Relaxed structures: Pm-3m VRh3(110) on Fm-3m NiSi2(110)

3 cells of VRh3(110) on 3 of NiSi2(110), with [1-11] along [1-1-2]; the film is strained by +0.8% and +0.8% in the plane and −0.3% along its normal. The learned potential PET-MAD placed the film on the substrate, for up to three pairs of terminations. DFT then relaxed up to 6 Å on each side of the interface, with the rest of the substrate held and the rest of the film rigid, and the same atoms of each slab alone.

The interface (21 Ni, 45 Rh, 42 Si and 15 V atoms), relaxed in r2SCAN+rVV10:
123
Lattice="3.8004 5.3745 0 -7.6007 5.3745 0 0 0 40.32" pbc="T T F"
Si -1.896 1.429 7.402
Si -1.895 3.952 7.4
Si 1.905 3.952 7.4
Si -5.696 6.804 7.402
Si -1.896 6.804 7.402
Si -1.895 9.327 7.4
Ni 0.003 0.004 7.512
Ni -3.797 5.379 7.512
Ni 0.003 5.379 7.512
Si 0.003 1.353 9.299
Si -3.799 4.027 9.298
Si 0.002 4.027 9.298
Si -3.798 6.728 9.299
Si 0.003 6.728 9.299
Si -3.799 9.401 9.298
Ni -1.899 2.69 9.45
Ni 1.902 2.69 9.45
Ni -1.899 8.064 9.45
Ni 0 0.001 11.242
Si -5.701 4.046 11.25
Si -1.9 4.046 11.25
Si 1.9 4.046 11.25
Ni -3.801 5.376 11.242
Ni 0 5.376 11.242
Si -5.7 6.704 11.248
Si -1.899 6.704 11.248
Si 1.901 6.704 11.248
Si 0 1.344 13.127
Ni -1.9 2.687 13.127
Ni 1.9 2.687 13.127
Si -3.8 4.031 13.127
Si 0 4.031 13.127
Si -3.8 6.718 13.127
Si 0 6.718 13.127
Ni -1.9 8.062 13.127
Si -3.8 9.405 13.127
Si -1.903 4.042 15.012
Si 1.91 4.048 15.02
Ni -7.578 5.367 14.965
Ni -3.809 5.382 15.014
Ni -0.001 5.386 15.012
Si 1.907 6.697 15.019
Si -5.715 6.741 15.055
Si -1.902 6.723 15.082
Si -1.9 9.367 15.073
Ni -1.907 2.671 16.796
Ni 1.839 2.769 16.871
Si -3.768 3.934 16.923
Si -3.778 9.414 16.893
Si -0.061 1.297 17.008
Si -0.055 4.093 16.966
Ni -1.953 8.009 16.962
Si -3.902 6.628 17.081
Si -0.003 6.695 17.075
Ni -5.06 4.87 18.409
Si 1.782 4.238 18.795
Si -5.852 6.955 18.815
Ni -3.711 10.571 18.763
Si -1.597 3.418 18.869
Ni -0.234 5.382 18.958
Si -1.974 6.987 19.056
Rh -3.017 4.951 19.849
Rh -0.202 1.973 20.134
Rh -4.303 8.366 20.104
Si 1.393 6.451 20.245
Si -2.083 9.24 20.243
Rh -5.466 6.072 21.012
Rh -0.367 7.816 21.041
Rh 0.966 4.234 21.143
V 3.427 5.157 21.427
V -1.628 3.564 21.456
V -2.804 6.88 21.497
Rh -3.524 4.739 22.553
Rh -0.925 5.616 22.591
Rh 1.562 6.526 22.616
Rh -4.796 8.258 22.638
Rh -2.256 9.221 22.624
Rh 0.328 2.034 22.67
Rh -1.619 3.373 23.958
V 0.939 4.253 23.977
Rh 3.436 5.155 23.955
V -5.433 6.086 23.981
Rh -2.872 6.965 23.975
V -0.352 7.878 23.986
Rh 0.284 2.022 25.292
Rh -3.524 4.708 25.252
Rh -0.977 5.624 25.271
Rh 1.548 6.518 25.287
Rh -4.788 8.299 25.277
Rh -2.248 9.206 25.3
V -1.619 3.377 26.608
Rh 0.914 4.273 26.608
V 3.448 5.168 26.608
Rh -5.42 6.064 26.608
V -2.886 6.96 26.608
Rh -0.352 7.856 26.608
Rh 0.284 2.034 27.931
Rh -3.516 4.722 27.905
Rh -0.983 5.617 27.931
Rh 1.552 6.513 27.905
Rh -4.782 8.305 27.905
Rh -2.249 9.2 27.931
Rh -1.619 3.377 29.213
Rh 3.449 5.169 29.213
Rh -2.885 6.961 29.213
V 0.901 4.267 29.298
V -5.433 6.059 29.298
V -0.366 7.85 29.298
Rh -3.564 4.702 30.517
Rh 1.504 6.494 30.517
Rh -4.83 8.285 30.517
Rh 0.281 2.032 30.622
Rh -0.985 5.615 30.622
Rh -2.252 9.198 30.622
V -1.59 3.389 31.738
V 3.477 5.18 31.738
V -2.857 6.972 31.738
Rh 0.967 4.289 31.852
Rh -5.367 6.08 31.852
Rh -0.299 7.872 31.852
Rh -1.568 1.384 32.979
Rh -2.835 4.967 32.979
Rh -4.102 8.55 32.979

The strained slab of Pm-3m VRh3(110) alone (45 Rh and 15 V atoms), relaxed in r2SCAN+rVV10:
60
Lattice="3.8004 5.3745 0 -7.6007 5.3745 0 0 0 25.92" pbc="T T F"
Rh -0.246 1.85 6.576
Rh -1.931 5.317 6.647
Rh -4.242 8.557 6.579
Rh 0.884 4.23 7.709
Rh -5.426 6.181 7.722
V -1.588 3.343 7.846
V 3.441 5.199 7.828
V -2.925 7.036 7.849
Rh -0.358 7.846 7.765
Rh -3.54 4.753 8.941
Rh 1.587 6.498 8.912
Rh -2.288 9.257 8.911
Rh 0.303 2.063 9.088
Rh -0.914 5.637 9.052
Rh -4.831 8.344 9.083
Rh -1.652 3.397 10.345
V 0.889 4.287 10.309
V -5.408 6.09 10.297
Rh -2.885 6.984 10.333
V -0.363 7.88 10.285
Rh 3.448 5.191 10.374
Rh -3.532 4.746 11.64
Rh 1.531 6.541 11.638
Rh 0.262 2.061 11.693
Rh -1.002 5.641 11.677
Rh -4.773 8.316 11.68
Rh -2.246 9.214 11.652
V -1.631 3.398 12.982
Rh 0.903 4.293 12.982
V 3.437 5.189 12.982
Rh -5.431 6.085 12.982
V -2.897 6.981 12.982
Rh -0.364 7.877 12.982
Rh 0.273 2.055 14.305
Rh -3.527 4.743 14.279
Rh -0.994 5.638 14.305
Rh 1.54 6.534 14.279
Rh -4.794 8.326 14.279
Rh -2.261 9.221 14.305
Rh -1.63 3.398 15.587
Rh 3.437 5.19 15.587
Rh -2.897 6.981 15.587
V 0.889 4.288 15.671
V -5.445 6.079 15.671
V -0.378 7.871 15.671
Rh -3.575 4.723 16.891
Rh 1.492 6.515 16.891
Rh -4.842 8.306 16.891
Rh 0.27 2.052 16.995
Rh -0.997 5.636 16.995
Rh -2.264 9.219 16.995
V -1.601 3.41 18.112
V 3.466 5.201 18.112
V -2.868 6.993 18.112
Rh 0.956 4.31 18.226
Rh -5.378 6.101 18.226
Rh -0.311 7.893 18.226
Rh -1.58 1.405 19.353
Rh -2.847 4.988 19.353
Rh -4.113 8.571 19.353

The interface (21 Ni, 45 Rh, 42 Si and 15 V atoms), relaxed in r2SCAN+rVV10:
123
Lattice="3.8004 5.3745 0 -7.6007 5.3745 0 0 0 38.4" pbc="T T F"
Si -1.896 1.429 6.732
Si -1.895 3.952 6.73
Si 1.905 3.952 6.73
Si -5.696 6.804 6.732
Si -1.896 6.804 6.732
Si -1.895 9.327 6.73
Ni 0.003 0.004 6.842
Ni -3.797 5.379 6.842
Ni 0.003 5.379 6.842
Si 0.003 1.353 8.629
Si -3.799 4.027 8.628
Si 0.002 4.027 8.628
Si -3.798 6.728 8.629
Si 0.003 6.728 8.629
Si -3.799 9.401 8.628
Ni -1.899 2.69 8.78
Ni 1.902 2.69 8.78
Ni -1.899 8.064 8.78
Ni 0 0.001 10.572
Si -5.701 4.046 10.58
Si -1.9 4.046 10.58
Si 1.9 4.046 10.58
Ni -3.801 5.376 10.572
Ni 0 5.376 10.572
Si -5.7 6.704 10.578
Si -1.899 6.704 10.578
Si 1.901 6.704 10.578
Si 0 1.344 12.457
Ni -1.9 2.687 12.457
Ni 1.9 2.687 12.457
Si -3.8 4.031 12.457
Si 0 4.031 12.457
Si -3.8 6.718 12.457
Si 0 6.718 12.457
Ni -1.9 8.062 12.457
Si -3.8 9.405 12.457
Ni 0.004 0.011 14.328
Si 1.893 4.051 14.34
Ni -3.783 5.38 14.31
Ni -0.022 5.358 14.321
Si -5.68 6.708 14.344
Si -5.673 4.033 14.377
Si -1.919 3.997 14.406
Si -1.887 6.739 14.392
Si 1.864 6.717 14.389
Si 0.016 1.393 16.237
Si -0.027 3.951 16.236
Si -3.755 6.771 16.238
Ni -5.661 8.071 16.152
Si -3.785 9.412 16.232
Ni -1.976 2.638 16.305
Si -3.76 4.085 16.282
Ni -1.848 8.095 16.279
Si -0.079 6.598 16.356
Ni 0 0.059 18.012
Ni -3.722 5.526 18.026
Si 2.023 3.99 18.13
Si -5.679 4.236 18.063
Ni -0.052 5.068 18.113
Si 1.795 6.48 18.09
Si -5.703 6.761 18.179
Si -1.988 7.245 18.647
Si -2.321 3.493 18.704
Rh 0.292 6.932 19.824
Rh -0.759 1.906 19.912
Rh -3.265 8.982 19.886
Rh 1.767 2.763 20.011
Rh -1.955 5.392 19.972
Rh -4.41 4.306 20.064
V -3.957 6.728 21.115
V 2.444 5.065 21.224
Rh -0.051 4.166 21.297
Rh -6.428 5.866 21.269
V -2.541 3.218 21.428
Rh -1.569 7.654 21.46
Rh -0.735 1.868 22.592
Rh 1.785 2.74 22.637
Rh -2.01 5.403 22.628
Rh 0.494 6.382 22.574
Rh -3.367 9.098 22.585
Rh -4.596 4.544 22.651
V -0.104 4.108 23.846
V -6.443 5.898 23.845
Rh 2.376 5.015 23.902
Rh -3.918 6.796 23.904
V -1.395 7.701 23.932
Rh -2.663 3.205 23.952
Rh -0.759 1.872 25.241
Rh 1.774 2.768 25.241
Rh -4.56 4.559 25.241
Rh -2.026 5.455 25.241
Rh 0.508 6.351 25.241
Rh -3.293 9.038 25.241
V -2.659 3.216 26.57
Rh -0.126 4.111 26.57
V 2.408 5.007 26.57
Rh -6.46 5.903 26.57
V -3.926 6.799 26.57
Rh -1.393 7.694 26.57
Rh -0.754 1.874 27.896
Rh 1.77 2.765 27.895
Rh -4.564 4.557 27.895
Rh -2.021 5.457 27.896
Rh 0.503 6.348 27.895
Rh -3.287 9.04 27.896
Rh -2.66 3.215 29.202
V -0.127 4.112 29.223
Rh 2.407 5.007 29.202
V -6.461 5.903 29.223
Rh -3.927 6.798 29.202
V -1.394 7.694 29.223
Rh -0.776 1.863 30.608
Rh 1.791 2.772 30.61
Rh -4.543 4.564 30.61
Rh -2.043 5.446 30.608
Rh 0.524 6.355 30.61
Rh -3.309 9.029 30.608
V -2.658 3.215 31.6
V 2.409 5.007 31.6
V -3.925 6.798 31.6
Rh -0.127 4.108 31.741
Rh -6.46 5.9 31.741
Rh -1.393 7.691 31.741

The strained slab of Pm-3m VRh3(110) alone (45 Rh and 15 V atoms), relaxed in r2SCAN+rVV10:
60
Lattice="3.8004 5.3745 0 -7.6007 5.3745 0 0 0 25.6" pbc="T T F"
Rh -0.809 1.853 6.951
Rh 1.83 2.789 6.95
Rh -4.503 4.58 6.95
Rh -2.076 5.436 6.951
Rh 0.564 6.372 6.95
Rh -3.343 9.019 6.951
V -2.656 3.216 8.107
V 2.411 5.008 8.107
V -3.923 6.799 8.107
Rh -0.123 4.113 8.231
Rh -6.457 5.904 8.231
Rh -1.389 7.696 8.231
Rh -0.751 1.872 9.52
Rh 1.772 2.771 9.52
Rh -4.561 4.562 9.52
Rh -2.018 5.455 9.52
Rh 0.506 6.354 9.52
Rh -3.285 9.038 9.52
Rh -2.656 3.217 10.839
V -0.122 4.112 10.801
Rh 2.411 5.008 10.839
V -6.456 5.904 10.801
Rh -3.923 6.8 10.839
V -1.389 7.695 10.801
Rh -0.756 1.873 12.142
Rh 1.778 2.769 12.142
Rh -4.556 4.561 12.142
Rh -2.023 5.457 12.142
Rh 0.511 6.352 12.142
Rh -3.29 9.04 12.142
V -2.656 3.217 13.471
Rh -0.123 4.113 13.471
V 2.411 5.009 13.471
Rh -6.457 5.904 13.471
V -3.923 6.8 13.471
Rh -1.389 7.696 13.471
Rh -0.751 1.875 14.797
Rh 1.773 2.767 14.797
Rh -4.561 4.558 14.797
Rh -2.017 5.458 14.797
Rh 0.506 6.35 14.797
Rh -3.284 9.041 14.797
Rh -2.657 3.217 16.104
V -0.124 4.113 16.125
Rh 2.41 5.008 16.104
V -6.458 5.904 16.125
Rh -3.924 6.8 16.104
V -1.39 7.696 16.125
Rh -0.773 1.864 17.51
Rh 1.794 2.774 17.511
Rh -4.54 4.565 17.511
Rh -2.04 5.447 17.51
Rh 0.527 6.357 17.511
Rh -3.306 9.03 17.51
V -2.655 3.217 18.501
V 2.412 5.008 18.501
V -3.922 6.8 18.501
Rh -0.123 4.11 18.642
Rh -6.457 5.901 18.642
Rh -1.39 7.693 18.642

The interface (21 Ni, 45 Rh, 42 Si and 15 V atoms), relaxed in r2SCAN+rVV10:
123
Lattice="3.8004 5.3745 0 -7.6007 5.3745 0 0 0 38.4" pbc="T T F"
Si -1.896 1.429 6.714
Si -1.895 3.952 6.712
Si 1.905 3.952 6.712
Si -5.696 6.804 6.714
Si -1.896 6.804 6.714
Si -1.895 9.327 6.712
Ni 0.003 0.004 6.824
Ni -3.797 5.379 6.824
Ni 0.003 5.379 6.824
Si 0.003 1.353 8.611
Si -3.799 4.027 8.61
Si 0.002 4.027 8.61
Si -3.798 6.728 8.611
Si 0.003 6.728 8.611
Si -3.799 9.401 8.61
Ni -1.899 2.69 8.762
Ni 1.902 2.69 8.762
Ni -1.899 8.064 8.762
Ni 0 0.001 10.554
Si -5.701 4.046 10.562
Si -1.9 4.046 10.562
Si 1.9 4.046 10.562
Ni -3.801 5.376 10.554
Ni 0 5.376 10.554
Si -5.7 6.704 10.56
Si -1.899 6.704 10.56
Si 1.901 6.704 10.56
Si 0 1.344 12.439
Ni -1.9 2.687 12.439
Ni 1.9 2.687 12.439
Si -3.8 4.031 12.439
Si 0 4.031 12.439
Si -3.8 6.718 12.439
Si 0 6.718 12.439
Ni -1.9 8.062 12.439
Si -3.8 9.405 12.439
Si 1.899 4.055 14.324
Ni -7.587 5.389 14.299
Ni -3.8 5.371 14.287
Ni -0.016 5.369 14.324
Si -5.678 6.722 14.328
Si -5.678 4.015 14.364
Si -1.91 4.018 14.368
Si -1.901 6.727 14.381
Si 1.87 6.717 14.355
Ni -5.649 8.087 16.148
Si 0.038 1.423 16.173
Ni -1.953 2.665 16.225
Si -3.776 4.037 16.239
Si -3.779 6.716 16.243
Si -3.783 9.431 16.187
Si -0.017 3.997 16.27
Ni -1.886 8.058 16.273
Si -0.06 6.633 16.371
Ni 0.037 0.118 17.938
Si -5.701 4.205 18.012
Ni -3.793 5.38 18.032
Si 1.868 6.576 18.028
Si 2.13 4.011 18.133
Ni 0.089 5.167 18.174
Si -5.718 6.791 18.218
Si -1.759 3.714 18.463
Si -2.517 7.281 18.634
Rh -3.355 9.113 19.837
Rh -0.702 1.988 19.851
Rh -1.923 5.52 19.891
V 1.735 2.873 20.18
V -4.494 4.666 20.234
V 0.524 6.461 20.232
Rh -2.612 3.294 21.222
Rh -0.074 4.212 21.248
Rh -6.418 5.957 21.229
Rh -3.871 6.883 21.241
Rh -1.371 7.821 21.206
Rh 2.457 5.154 21.273
V -0.72 1.966 22.625
V -1.998 5.557 22.629
V -3.264 9.143 22.618
Rh 1.831 2.864 22.651
Rh -4.518 4.649 22.664
Rh 0.526 6.46 22.654
Rh -2.613 3.315 23.925
Rh -0.097 4.201 23.917
Rh 2.447 5.111 23.923
Rh -6.434 6 23.913
Rh -3.88 6.895 23.918
Rh -1.37 7.79 23.924
Rh -0.723 1.97 25.258
V 1.81 2.866 25.258
V -4.524 4.658 25.258
Rh -1.99 5.553 25.258
V 0.544 6.449 25.258
Rh -3.257 9.136 25.258
Rh -2.623 3.314 26.587
Rh -0.09 4.21 26.587
Rh 2.444 5.105 26.587
Rh -6.424 6.001 26.587
Rh -3.89 6.897 26.587
Rh -1.356 7.793 26.587
V -0.721 1.97 27.933
Rh 1.808 2.866 27.878
Rh -4.526 4.657 27.878
V -1.988 5.553 27.933
Rh 0.542 6.449 27.878
V -3.255 9.136 27.933
Rh -2.618 3.315 29.207
Rh -0.096 4.207 29.207
Rh 2.449 5.107 29.207
Rh -6.43 5.998 29.207
Rh -3.884 6.898 29.207
Rh -1.363 7.79 29.207
Rh -0.724 1.969 30.498
Rh -1.991 5.552 30.498
Rh -3.258 9.135 30.498
V 1.815 2.866 30.625
V -4.519 4.658 30.625
V 0.548 6.449 30.625
Rh -2.671 3.295 31.773
Rh -0.041 4.225 31.772
Rh 2.396 5.086 31.773
Rh -6.375 6.017 31.772
Rh -3.938 6.878 31.773
Rh -1.308 7.808 31.772

The strained slab of Pm-3m VRh3(110) alone (45 Rh and 15 V atoms), relaxed in r2SCAN+rVV10:
60
Lattice="3.8004 5.3745 0 -7.6007 5.3745 0 0 0 25.6" pbc="T T F"
Rh -0.722 2.002 6.948
Rh -1.988 5.585 6.948
Rh -3.255 9.168 6.948
V 1.813 2.898 7.099
V -4.521 4.69 7.099
V 0.546 6.481 7.099
Rh -2.639 3.341 8.053
Rh -0.071 4.245 8.053
Rh 2.428 5.133 8.053
Rh -6.405 6.037 8.053
Rh -3.906 6.924 8.053
Rh -1.338 7.828 8.053
V -0.721 2.003 9.468
Rh 1.811 2.897 9.463
Rh -4.523 4.689 9.463
V -1.987 5.586 9.468
Rh 0.545 6.481 9.463
V -3.254 9.169 9.468
Rh -2.62 3.346 10.8
Rh -0.09 4.241 10.8
Rh 2.447 5.138 10.8
Rh -6.423 6.032 10.8
Rh -3.887 6.929 10.8
Rh -1.356 7.824 10.8
Rh -0.721 2.002 12.128
V 1.812 2.898 12.128
V -4.522 4.689 12.128
Rh -1.988 5.585 12.128
V 0.545 6.481 12.128
Rh -3.255 9.168 12.128
Rh -2.622 3.346 13.457
Rh -0.088 4.241 13.457
Rh 2.446 5.137 13.457
Rh -6.422 6.033 13.457
Rh -3.888 6.929 13.457
Rh -1.355 7.824 13.457
Rh 1.81 2.898 14.748
Rh -4.524 4.689 14.748
Rh 0.543 6.481 14.748
V -0.719 2.002 14.803
V -1.986 5.585 14.803
V -3.253 9.168 14.803
Rh -2.616 3.347 16.077
Rh -0.094 4.239 16.077
Rh 2.451 5.138 16.077
Rh -6.428 6.03 16.077
Rh -3.883 6.93 16.077
Rh -1.361 7.822 16.077
Rh -0.723 2.001 17.369
Rh -1.989 5.584 17.369
Rh -3.256 9.167 17.369
V 1.817 2.898 17.495
V -4.517 4.69 17.495
V 0.55 6.481 17.495
Rh -2.669 3.326 18.643
Rh -0.04 4.257 18.642
Rh 2.398 5.118 18.643
Rh -6.374 6.048 18.642
Rh -3.936 6.91 18.643
Rh -1.306 7.84 18.642
